Relaxed structures: amorphous Ge49Ta27Pb14La10 oxide

A learned potential made each cell by melting and quenching, and DFT then relaxed it at 0 K.

A cell of the glass, with its volume free (Ge17La3O66Pb5Ta9), relaxed in r2SCAN+rVV10:
100
Lattice="11.176 0 0 0 11.176 0 0 0 11.176" pbc="T T T"
O 2.661 2.475 0.058
O 11.078 3.537 0.446
O 6.056 6.835 0.396
O 9.082 7.973 0.395
O 2.965 11.016 0.684
O 4.903 3.335 0.893
O 3.741 8.184 0.922
Ta 4.166 1.161 0.996
O 3.393 5.292 1.009
O 8.766 5.322 1.138
Pb 1.309 6.801 1.339
Ta 7.617 7.387 1.377
O 5.775 0.295 1.496
Ge 9.06 1.232 1.52
O 8.066 2.701 1.637
O 6.919 8.997 1.785
O 10.676 1.365 2.192
Ge 4.712 4.833 2.163
O 8.346 11.119 2.385
Ge 8.135 4.261 2.455
O 6.475 4.839 2.489
Ge 4.102 8.179 2.641
O 3.851 1.669 2.788
O 4.746 6.576 2.985
Ta 6.535 10.579 3.007
O 10.973 5.922 3.214
O 7.967 6.895 3.165
O 4.923 9.545 3.315
O 2.495 8.355 3.447
O 1.339 10.97 3.539
O 4.1 4.146 3.664
Ge 11.119 0.805 3.805
O 9.918 8.447 3.902
O 6.035 0.953 4.003
O 8.834 4.551 3.982
Pb 1.481 4.075 4.339
Ta 9.619 6.541 4.304
Ta 4.673 2.328 4.453
Ge 2.041 9.7 4.513
O 7.471 9.838 4.642
O 9.869 0.107 4.814
O 0.106 2.224 4.803
Ge 9.175 9.673 4.885
La 6.162 5.802 4.96
O 6.115 3.405 5.115
O 2.87 2.397 5.224
O 3.371 10.374 5.494
O 5.135 7.844 5.587
O 0.925 9.228 5.73
O 8.228 6.389 5.778
O 10.813 6.756 5.912
O 4.839 1.407 6.229
Pb 7.34 1.549 6.169
Ge 4.407 9.18 6.354
O 9.255 2.96 6.509
O 0.768 3.881 6.572
O 9.548 9.22 6.578
Ge 11.079 8.271 6.763
O 1.238 0.917 6.894
Ta 10.897 2.217 6.859
Ta 3.086 1.386 7.005
O 4.333 5.765 7.33
O 5.567 10.128 7.252
O 3.173 8.53 7.516
Pb 9.22 5.214 7.598
O 1.719 5.956 7.745
Pb 7.456 8.469 7.706
O 3.025 3.035 7.938
O 6.926 4.61 7.962
O 9.933 1.031 8.131
Ge 1.701 4.225 8.108
Ge 3.151 6.886 8.096
O 3.57 0.219 8.428
O 6.678 1.387 8.417
O 0.445 8.335 8.419
Ge 5.595 5.499 8.547
O 0.36 3.107 8.766
O 9.143 7.318 8.832
Ta 5.671 11.008 9.034
O 5.822 7.157 9.098
O 7.179 10.053 9.415
Ge 10.13 0.497 9.758
O 4.917 4.389 9.764
O 8.87 4.08 9.872
O 3.312 7.051 9.854
O 10.05 9.972 9.892
O 2.033 4.402 9.961
O 4.673 9.46 10.019
La 2.276 9.89 9.978
La 6.905 2.848 10.13
Ta 10.343 8.084 10.071
O 0.584 0.968 10.353
O 5.138 1.177 10.41
Ge 1.007 2.732 10.486
Ge 4.825 7.784 10.616
O 10.892 6.162 10.652
O 8.966 1.195 10.916
Ge 3.579 4.053 10.909
Ge 9.921 4.767 11.034
O 0.806 8.481 11.079

A cell of the glass, with its volume free (Ge16La3O64Pb5Ta9), relaxed in r2SCAN+rVV10:
97
Lattice="11.5892 0 0 0 11.5892 0 0 0 11.5892" pbc="T T T"
O 9.424 6.681 0.13
O 7.102 7.952 0.076
Ge 10.502 5.391 0.474
Ge 8.769 8.241 0.551
Pb 4.671 11.399 0.593
Ta 1.453 7.528 0.707
Ge 5.533 7.669 0.747
Ge 0.107 0.994 1.063
O 6.898 0.245 1.243
O 1.813 1.536 1.198
O 2.651 6.158 1.343
O 2.529 8.942 1.38
O 11.123 11.039 1.426
O 5.375 6.189 1.697
O 5.155 9.122 1.68
O 8.618 2.253 1.855
O 0.097 7.8 1.869
O 10.435 4.818 2.112
O 9.012 8.902 2.129
O 2.725 3.812 2.268
O 11.322 2.25 2.368
Ge 7.532 1.053 2.679
Ge 9.844 3.256 2.68
Ta 3.825 5.794 2.823
Ge 3.621 9.114 2.802
Ta 1.831 2.33 2.997
La 11.331 9.742 3.24
O 4.231 10.808 3.237
O 6.167 1.933 3.332
O 4.036 7.551 3.519
O 1.266 0.437 3.593
O 8.372 11.564 3.714
O 4.793 4.456 3.761
Pb 7.551 9.495 3.761
O 3.434 1.697 3.912
O 2.204 9.582 3.912
O 9.219 3.657 4.19
Ge 2.79 11.323 4.163
O 2.425 5.777 4.313
O 0.948 3.311 4.429
Ta 5.127 2.79 4.638
O 9.517 9.225 4.916
O 6.573 3.705 5.545
Ta 2.013 4.431 5.486
O 0.276 9.97 5.887
O 2.81 11.491 5.93
O 3.525 3.468 6.001
La 9.944 4.594 6.075
O 5.402 1.6 6.162
O 10.691 7.038 6.208
O 10.387 2.326 6.294
Ta 10.359 8.775 6.529
O 0.816 4.913 6.774
Ge 1.394 10.933 6.822
Ge 6.807 2.716 6.996
O 7.729 1.202 7.192
Ge 9.492 1.269 7.268
O 8.172 3.763 7.647
O 9.953 11.197 7.55
O 0.94 0.806 7.694
Pb 3.77 1.575 7.739
O 8.958 8.774 7.87
O 2.142 9.818 7.996
O 4.91 10.836 8.09
O 5.581 3.096 8.267
O 11.318 8.967 8.44
O 4.029 8 8.509
O 10 5.258 8.563
Pb 0.606 6.113 8.815
O 9.867 2.021 8.937
Ge 3.941 9.652 9.134
Ta 9.687 10.005 9.148
O 0.591 3.505 9.338
O 5.715 5.732 9.329
O 7.936 10.877 9.344
Ge 6.204 11.091 9.34
Ta 0.512 1.657 9.45
Ta 9.201 3.826 9.354
O 2.861 5.546 9.617
Ge 4.225 6.622 9.607
Ge 1.115 9.718 9.56
Ge 5.791 4.015 9.776
O 11.467 10.992 9.838
O 2.186 1.593 10.143
O 5.964 0.975 10.218
O 7.462 3.7 10.255
O 5.366 9.855 10.338
O 2.728 10.248 10.292
O 1.059 8.254 10.567
O 4.61 3.591 10.942
O 9.457 9.245 10.86
O 9.896 4.051 11.119
O 4.258 7.486 11.139
Pb 8.104 1.273 11.163
O 11.152 1.672 11.172
La 2.407 3.807 11.262
O 0.541 5.741 11.507

A cell of the glass, with its volume free (Ge17La4O69Pb4Ta10), relaxed in r2SCAN+rVV10:
104
Lattice="11.5889 0 0 0 11.5889 0 0 0 11.5889" pbc="T T T"
O 7.336 6.463 0.086
O 4.79 8.635 0.266
O 0.209 4.948 0.494
Ta 3.812 6.892 0.532
Ta 1.749 11.018 0.454
O 4.974 2.18 0.565
Ge 10.142 5.101 0.719
Ge 9.22 1.484 0.955
O 7.691 2.243 1.013
O 7.333 9.079 1.035
O 2.129 6.827 1.224
O 5.641 11.291 1.164
Ta 8.328 7.515 1.345
Ge 10.081 10.262 1.31
Ge 5.682 9.567 1.417
O 0.049 11.054 1.677
O 10.645 2.237 1.758
O 3.044 10.363 1.776
O 1.929 1.108 1.947
O 8.972 11.533 1.892
O 9.804 8.665 1.952
O 9.43 5.836 2.222
O 6.093 4.261 2.349
O 4.731 6.766 2.381
La 6.092 1.643 2.771
Ta 0.291 1.454 3.026
O 7.408 6.936 2.964
Ge 2.895 11.518 3.093
O 5.681 9.402 3.154
Ta 5.679 5.614 3.482
O 8.389 2.011 3.632
O 4.213 0.788 3.734
Ge 8.776 5.963 3.964
O 0.818 2.767 4.163
O 2.934 9.695 4.185
O 1.441 11.554 4.163
O 10.663 0.774 4.311
Ge 4.58 9.149 4.449
O 9.577 4.436 4.506
O 7.116 0.071 4.645
Ge 8.918 0.449 4.55
O 4.424 4.673 4.592
O 7.274 5.248 4.718
O 9.373 10.278 4.652
O 9.465 7.344 4.796
O 6.283 2.874 4.974
Ta 8.176 3.271 5.126
Pb 1.781 4.899 5.095
O 4.612 7.522 5.104
Ge 8.887 8.846 5.515
O 4.862 10.333 5.741
Ta 1.904 10.389 5.789
Ge 4.816 3.435 5.913
O 7.168 9.041 5.862
O 8.947 1.621 5.985
Ge 6.54 10.698 5.987
O 0.225 9.694 6.16
O 3.042 3.207 6.309
La 11.305 1.952 6.621
O 1.964 0.382 6.749
O 0.075 4.464 6.748
Ge 3.8 7.54 6.742
O 2.799 9.022 6.754
O 4.967 1.882 6.935
O 2.828 6.114 6.853
O 8.276 3.813 7.001
O 5.52 4.54 7.14
O 9.484 8.739 7.16
Ge 11.16 8.831 7.592
O 6.776 11.311 7.612
Ta 3.024 1.842 7.834
O 0.396 7.293 7.755
Ge 6.893 3.9 8.032
O 4.963 7.548 8.018
Ge 0.04 5.572 8.078
O 10.422 0.507 8.227
Ge 5.734 0.932 8.445
O 1.197 2.239 8.368
O 4.03 0.326 8.472
O 10.04 5.775 8.893
O 6.574 2.468 9
Pb 3.741 5.442 8.997
O 11.401 9.656 9.08
O 3.536 2.885 9.301
O 7.136 5.063 9.322
Pb 5.991 9.043 9.343
O 1.174 5.201 9.371
O 7.949 7.818 9.374
Ta 10.712 11.391 9.897
Ta 8.55 6.238 9.99
O 6.029 0.238 10.114
O 3.059 7.226 10.387
Pb 1.475 3.068 10.546
O 0.72 0.444 10.631
O 9.699 1.145 10.896
La 0.788 7.196 10.955
O 3.264 0.15 11.079
O 9.915 10.076 11.163
O 8.953 4.393 11.263
Ge 4.897 0.63 11.392
O 1.357 9.392 11.416
La 6.437 3.91 11.496
O 9.802 6.864 11.523
O 4.476 5.239 11.578

A cell of the glass, with its volume free (Ge17La3O66Pb5Ta9), relaxed in r2SCAN+rVV10:
100
Lattice="11.5491 0 0 0 11.5491 0 0 0 11.5491" pbc="T T T"
Ge 11.154 6.333 0.045
O 2.025 0.678 0.064
Ta 8.792 8.558 0.192
O 0.785 7.635 0.3
O 10.09 2.751 0.419
O 8.037 10.405 0.361
Ge 6.475 5.953 0.553
O 7.609 7.438 1.046
Ge 2.451 10.885 0.974
O 7.536 4.729 1.291
O 10.89 5.487 1.529
O 9.838 0.166 1.591
Ge 3.62 6.259 1.606
O 9.961 8.849 1.563
O 7.911 1.663 1.651
O 5.32 6.495 1.791
O 6.117 11.131 1.826
Ge 7.919 11.424 1.838
Pb 5.954 2.991 1.873
Ge 1.285 8.187 1.854
O 1.186 9.967 1.9
O 2.965 7.806 2.095
Ta 10.175 2.065 2.184
O 0.477 2.39 2.167
O 3.527 11.302 2.335
O 3.03 5.002 2.666
Pb 8.915 5.67 2.843
Ge 5.028 10.8 3.137
O 9.724 3.561 3.24
O 0.365 7.604 3.202
La 10.689 10.218 3.291
La 0.654 4.308 3.458
O 8.233 10.873 3.52
O 4.801 9.129 3.567
O 5.571 4.198 3.829
O 10.579 0.978 3.955
O 2.906 3.105 4.356
Ta 4.019 4.826 4.502
O 4.445 6.688 4.636
O 5.816 11.445 4.595
O 1.91 5.806 4.945
Ge 3.948 8.333 4.859
O 10.817 5.689 5.014
O 2.203 8.551 4.995
O 10.563 8.552 5.099
O 1.421 0.48 5.227
Ta 0.775 7.261 5.158
Ta 7.603 11.082 5.374
Ge 2.066 2.09 5.49
O 0.424 2.798 5.471
O 7.715 9.185 5.551
Ta 11.084 0.969 5.829
O 9.459 11.304 5.768
Ge 9.17 8.356 6.119
O 7.276 1.414 6.226
O 8.436 4.143 6.223
O 8.602 6.717 6.289
O 4.229 4.485 6.372
Ge 9.726 5.357 6.368
O 4.577 8.858 6.413
O 10.091 2.105 6.988
Ge 8.434 2.565 6.96
O 0.484 7.265 7.017
O 2.685 2.238 7.12
O 0.082 11.435 7.381
O 7.328 10.826 7.568
O 4.742 11.465 7.613
O 9.536 8.91 7.732
Ge 4.182 9.825 7.823
O 10.559 5.248 7.889
Ta 3.615 3.654 7.964
O 1.919 4.816 7.957
Ta 6.204 0.982 8.248
O 5.184 2.573 8.213
Pb 6.135 6.925 8.396
O 2.545 9.977 8.401
Ta 0.705 6.034 8.524
O 7.857 2.276 8.592
Ge 8.414 9.9 8.618
O 4.476 5.398 8.853
O 5.05 8.878 9.011
Ge 11.254 11.369 9.066
O 9.47 11.092 9.348
O 1.705 7.49 9.357
Ge 1.863 9.17 9.817
O 11.176 1.325 9.918
O 3.233 3.465 9.928
O 7.796 8.884 9.89
O 6.458 0.49 9.962
O 0.313 9.983 9.975
O 0.226 5.358 10.283
Ge 4.113 4.888 10.506
La 8.806 1.444 10.689
O 5.968 6.865 10.659
O 9.835 7.225 10.821
Pb 5.557 9.237 11.186
Pb 1 2.639 11.254
O 2.877 9.568 11.278
O 5.489 4.417 11.476
O 3.076 5.884 11.52

A cell of the glass, with its volume free (Ge16La3O64Pb5Ta9), relaxed in r2SCAN+rVV10:
97
Lattice="11.3119 0 0 0 11.3119 0 0 0 11.3119" pbc="T T T"
O 3.774 3.761 0.082
Ge 6.067 9.562 0.055
Ge 10.965 2.458 0.178
Ta 6.64 6.489 0.208
O 2.339 6.091 0.433
Ta 0 9.994 0.35
O 1.897 10.491 0.423
O 9.333 9.684 0.476
O 4.128 1.138 0.555
O 1.332 2.614 0.741
O 10.492 0.862 0.759
O 6.916 2.052 0.792
O 9.713 3.509 0.781
O 6.968 4.791 0.98
O 8.312 7.161 1.08
Ge 3.297 9.847 1.208
O 5.517 7.304 1.4
Pb 10.381 6.001 1.523
O 6.762 9.695 1.665
Ta 7.922 3.359 1.831
Ge 2.691 6.529 2.11
O 2.786 8.28 2.082
Ta 8.636 8.809 2.207
O 0.025 10.48 2.241
Ge 10.106 0.528 2.508
O 4.108 10.434 2.607
O 8.846 1.818 2.67
O 10.292 8.109 2.691
O 3.991 5.624 2.835
O 8.782 4.803 3.043
O 8.918 10.612 3.095
O 1.368 6.333 3.326
O 6.786 3.288 3.352
La 5.335 8.681 3.492
Pb 7.007 0.729 3.687
O 7.647 8.233 3.737
O 11.114 1.28 3.814
Pb 0.963 9.087 3.826
Ta 7.659 4.716 4.609
Ge 4.222 5.68 4.597
O 5.965 5.601 4.767
O 0.098 4.525 5.001
O 3.814 7.381 4.997
Ge 0.823 6.124 5.055
O 11.132 7.515 5.246
Ge 10.418 0.847 5.33
O 5.93 10.412 5.269
O 3.276 4.474 5.376
O 8.686 0.763 5.545
O 11.093 10.555 5.648
O 8.529 5.934 5.684
O 7.889 3.293 5.817
Pb 8.994 8.076 5.817
O 2.137 9.263 6.341
O 10.509 2.243 6.515
Ge 0.099 3.782 6.599
O 1.768 6.235 6.617
Ta 3.383 7.871 7.064
Ge 0.748 10.033 7.083
Ta 5.833 10.629 7.082
Ta 8.318 1.981 7.195
O 1.671 3.386 7.171
Ge 2.924 4.68 7.205
O 6.68 1.178 7.3
O 4.188 6.062 7.333
O 4.865 8.95 7.326
O 4.256 0.358 7.713
O 4.2 3.419 7.711
O 10.667 4.907 7.676
O 0.97 0.355 7.769
O 7.366 9.886 7.79
O 11.075 8.956 7.992
O 9.368 0.646 8.249
Pb 6.005 4.891 8.245
O 8.485 3.428 8.437
Ge 4.075 1.867 8.546
O 9.386 7.044 8.529
O 2.636 7.986 8.713
Ge 11.007 0.837 8.883
O 2.435 5.124 9.118
Ta 9.258 5.226 9.054
La 0.648 6.951 9.132
La 8.903 9.284 9.341
O 2.641 1.802 9.585
O 5.48 2.235 9.606
O 11.071 2.369 9.723
O 7.618 5.636 9.91
O 10.984 10.762 9.949
O 5.038 5.888 10.274
O 10.517 5.351 10.37
O 6.871 8.299 10.443
O 6.422 11.096 10.53
Ge 3.423 5.264 10.571
Ge 5.737 1.323 11.082
O 0.192 8.232 11.128
O 4.339 9.407 11.185
Ge 2.876 2.268 11.267

A cell of the glass, with its volume free (Ge17La4O65Pb5Ta8), relaxed in r2SCAN+rVV10:
99
Lattice="11.5501 0 0 0 11.5501 0 0 0 11.5501" pbc="T T T"
O 5.062 0.404 0.092
Pb 0.982 6.957 0.105
Pb 5.626 2.77 0.334
Ge 6.462 10.887 0.302
Ge 9.117 3.961 0.502
O 2.474 11.39 0.459
O 6.482 9.189 0.633
O 8.847 5.633 0.97
Ge 5.357 7.928 1.042
O 7.77 3.093 1.121
O 6.218 6.406 1.091
O 10.65 3.36 1.228
O 0.154 8.847 1.391
Ta 0.915 10.575 1.419
O 7.23 0.189 1.553
O 11.376 0.511 1.753
Ge 7.55 5.957 2.114
O 2.12 7.051 2.202
La 9.079 1.104 2.426
O 4.61 8.43 2.546
O 4.988 2.846 2.597
Ge 11.365 4.113 2.737
O 11.131 5.783 2.705
O 1.463 3.548 3.018
O 1.928 10.374 2.962
Pb 3.732 0.219 3.07
O 7.039 4.734 3.268
O 4.439 5.801 3.348
O 7.985 7.202 3.273
Ge 3.463 7.269 3.266
Pb 0.364 7.811 3.521
O 9.409 10.541 3.537
O 10.454 3.047 3.824
Ta 5.246 4.183 3.837
O 8.071 2.084 4.54
O 2.292 1.262 4.613
Ge 2.023 2.963 4.574
O 2.617 7.792 4.694
O 3.558 3.739 4.9
Ge 8.289 6.589 4.897
O 9.304 5.162 5.04
O 7.072 9.681 5.119
O 4.62 11.201 5.143
Ta 8.954 9.92 5.16
Ta 9.212 3.251 5.325
O 9.253 7.92 5.476
O 5.826 3.866 5.635
O 4.958 7.991 5.696
O 1.246 3.622 6.032
Ta 5.372 9.746 6.035
O 7.049 6.319 6.106
O 10.692 9.742 6.107
O 8.923 11.51 6.279
O 3.5 5.789 6.474
O 10.37 2.373 6.579
Ta 3.103 7.661 6.671
La 2.761 0.31 6.835
O 0.462 0.472 6.862
O 8.094 3.598 6.942
O 3.516 9.641 6.944
Pb 6.617 1.604 7.034
Ta 4.246 4.12 6.96
O 1.282 7.651 6.987
O 4.15 2.2 7.101
Ge 0.183 3.179 7.34
Ge 7.286 5.102 7.36
Ta 10.507 11.193 7.405
La 10.648 7.746 7.572
O 6.195 10.455 7.665
O 11.029 4.676 7.959
O 5.754 4.678 8.07
O 8.802 9.425 8.14
O 8.491 5.857 8.434
O 3.796 7.502 8.499
O 11.422 9.817 8.524
O 1.061 2.351 8.63
O 3.168 4.214 8.614
Ge 7.25 9.626 8.843
O 9.85 0.68 8.948
O 7.159 1.873 9.339
Ge 9.934 5.221 9.263
O 2.197 11.255 9.288
O 6.313 8.274 9.412
Ge 2.521 2.975 9.613
Ge 4.526 8.414 9.743
O 10.688 6.676 9.771
Ge 1.044 10.001 9.809
O 3.714 1.676 9.888
Ge 8.434 0.934 9.982
O 4.518 10.16 10.018
O 9.628 3.861 10.344
O 7.507 10.84 10.276
O 1.848 8.603 10.36
Ge 3.537 0.008 10.577
La 11.541 1.645 11.048
O 0.103 10.821 11.03
O 1.702 3.255 11.091
O 4.229 7.63 11.295
O 9.258 1.282 11.46
